Relaxed structures: Fm-3m CaTe(100) on Pnma SrCaSn(100)

5 cells of CaTe(100) on 2 of SrCaSn(100), with [031] along [001]; the film is strained by +2.2% and −4.5% in the plane and +0.6% along its normal. The learned potential PET-MAD placed the film on the substrate, for up to three pairs of terminations. DFT then relaxed up to 6 Å on each side of the interface, with the rest of the substrate held and the rest of the film rigid, and the same atoms of each slab alone.

The interface (54 Ca, 24 Sn, 24 Sr and 30 Te atoms), relaxed in r2SCAN+rVV10:
132
Lattice="0 9.6068 0 -10.2823 0 0 0 0 57.6" pbc="T T F"
Sr -8.998 7.885 7.282
Sr -3.857 7.885 7.282
Ca -9.001 3.959 7.916
Ca -3.86 3.959 7.916
Sn -6.426 5.95 8.536
Sn -1.285 5.95 8.536
Sn -8.998 1.097 9.127
Sn -3.856 1.097 9.127
Ca -6.425 9.056 9.773
Ca -1.284 9.056 9.773
Sr -6.425 3.086 10.742
Sr -1.284 3.086 10.742
Sr -8.994 6.578 11.171
Sr -3.853 6.578 11.171
Ca -8.998 0.694 12.282
Ca -3.857 0.694 12.282
Sn -6.426 8.554 12.983
Sn -1.285 8.554 12.983
Sn -8.997 3.751 13.216
Sn -3.856 3.751 13.216
Ca -6.426 5.484 13.949
Ca -1.285 5.484 13.949
Sr -6.426 1.752 15.022
Sr -1.285 1.752 15.022
Sr -8.997 7.855 15.386
Sr -3.856 7.855 15.386
Ca -8.997 4.123 16.458
Ca -3.856 4.123 16.458
Sn -6.426 5.856 17.191
Sn -1.285 5.856 17.191
Sn -8.997 1.053 17.425
Sn -3.856 1.053 17.425
Ca -6.426 8.927 18.158
Ca -1.285 8.927 18.158
Sr -6.426 3.052 19.23
Sr -1.285 3.052 19.23
Sr -8.997 6.555 19.594
Sr -3.856 6.555 19.594
Ca -8.997 0.68 20.667
Ca -3.856 0.68 20.667
Sn -6.426 8.554 21.4
Sn -1.285 8.554 21.4
Sn -8.997 3.751 21.633
Sn -3.856 3.751 21.633
Ca -6.426 5.484 22.366
Ca -1.285 5.484 22.366
Sr -6.426 1.752 23.439
Sr -1.285 1.752 23.439
Sr -8.997 7.855 23.803
Sr -3.856 7.855 23.803
Ca -8.997 4.123 24.876
Ca -3.856 4.123 24.876
Sn -6.426 5.856 25.608
Sn -1.285 5.856 25.608
Sn -8.997 1.053 25.842
Sn -3.856 1.053 25.842
Ca -6.417 8.909 26.595
Ca -1.289 8.894 26.599
Sr -6.416 3.052 27.612
Sr -1.297 3.073 27.627
Sr -9.025 6.507 28.079
Sr -3.893 6.512 28.153
Ca -8.987 0.544 29.037
Ca -3.801 0.561 29.098
Sn -1.238 8.436 29.785
Sn -6.406 8.595 29.766
Sn -9.001 3.692 30.242
Sn -3.882 3.729 30.205
Ca -1.364 5.511 30.943
Ca -6.695 5.802 31.018
Sr -6.358 1.949 31.32
Sr -1.103 1.748 31.461
Ca -8.819 3.585 34.077
Te -1.554 4.479 34.119
Te -7.686 6.384 34.123
Ca -4.56 5.404 34.219
Ca -0.56 7.477 34.178
Te -3.623 8.347 34.205
Te -9.842 0.712 34.253
Ca -6.682 9.195 34.302
Te -5.777 2.546 34.426
Ca -2.79 1.626 34.588
Ca -9.788 0.661 37.439
Te -8.799 3.544 37.413
Ca -1.549 4.514 37.426
Te -4.64 5.43 37.417
Ca -7.729 6.39 37.395
Te -0.524 7.382 37.391
Ca -3.624 8.312 37.412
Ca -5.757 2.573 37.524
Te -6.722 9.27 37.458
Te -2.617 1.625 37.56
Te -9.806 0.646 40.633
Ca -2.609 1.607 40.633
Te -5.694 2.568 40.633
Ca -8.778 3.529 40.633
Te -1.581 4.489 40.633
Ca -4.665 5.45 40.633
Te -7.75 6.41 40.633
Ca -0.552 7.371 40.633
Te -3.637 8.332 40.633
Ca -6.722 9.293 40.633
Ca -9.806 0.646 43.833
Te -2.609 1.607 43.833
Ca -5.694 2.568 43.833
Te -8.778 3.529 43.833
Ca -1.581 4.489 43.833
Te -4.665 5.45 43.833
Ca -7.75 6.41 43.833
Te -0.552 7.371 43.833
Ca -3.637 8.332 43.833
Te -6.722 9.293 43.833
Te -9.802 0.648 46.993
Te -5.689 2.569 46.993
Te -1.576 4.491 46.993
Te -7.746 6.412 46.993
Te -3.633 8.334 46.993
Ca -2.6 1.607 47.051
Ca -8.769 3.528 47.051
Ca -4.656 5.449 47.051
Ca -0.543 7.371 47.051
Ca -6.713 9.292 47.051
Ca -9.795 0.646 50.094
Ca -5.683 2.568 50.094
Ca -1.57 4.489 50.094
Ca -7.739 6.41 50.094
Ca -3.626 8.332 50.094
Te -2.598 1.607 50.274
Te -8.768 3.529 50.274
Te -4.655 5.45 50.274
Te -0.542 7.371 50.274
Te -6.711 9.293 50.274

The strained slab of Fm-3m CaTe(100) alone (30 Ca and 30 Te atoms), relaxed in r2SCAN+rVV10:
60
Lattice="0 9.6068 0 -10.2823 0 0 0 0 30.24" pbc="T T F"
Te -9.78 0.656 7.082
Te -5.669 2.578 7.08
Te -1.556 4.499 7.079
Te -7.724 6.421 7.08
Te -3.613 8.343 7.08
Ca -2.582 1.616 7.262
Ca -8.752 3.538 7.261
Ca -4.638 5.458 7.261
Ca -0.526 7.381 7.262
Ca -6.691 9.3 7.26
Ca -9.782 0.653 10.297
Ca -5.67 2.576 10.299
Ca -1.556 4.496 10.299
Ca -7.726 6.417 10.298
Ca -3.613 8.339 10.3
Te -2.587 1.616 10.36
Te -8.756 3.536 10.36
Te -4.643 5.457 10.359
Te -0.53 7.379 10.359
Te -6.699 9.301 10.358
Te -9.789 0.655 13.52
Ca -2.591 1.616 13.52
Te -5.676 2.576 13.52
Ca -8.761 3.537 13.52
Te -1.563 4.498 13.52
Ca -4.648 5.458 13.52
Te -7.732 6.419 13.52
Ca -0.535 7.38 13.52
Te -3.619 8.341 13.52
Ca -6.704 9.301 13.52
Ca -9.789 0.655 16.72
Te -2.591 1.616 16.72
Ca -5.676 2.576 16.72
Te -8.761 3.537 16.72
Ca -1.563 4.498 16.72
Te -4.648 5.458 16.72
Ca -7.732 6.419 16.72
Te -0.535 7.38 16.72
Ca -3.619 8.341 16.72
Te -6.704 9.301 16.72
Te -9.785 0.657 19.88
Ca -2.582 1.615 19.938
Te -5.672 2.578 19.88
Ca -8.752 3.536 19.938
Te -1.559 4.499 19.88
Ca -4.639 5.458 19.938
Te -7.728 6.421 19.88
Ca -0.526 7.379 19.938
Te -3.615 8.342 19.88
Ca -6.695 9.3 19.938
Ca -9.778 0.655 22.982
Ca -5.665 2.576 22.982
Ca -1.552 4.497 22.982
Ca -7.722 6.419 22.982
Ca -3.608 8.34 22.982
Te -2.581 1.616 23.161
Te -8.75 3.537 23.161
Te -4.637 5.458 23.161
Te -0.524 7.38 23.161
Te -6.694 9.301 23.161
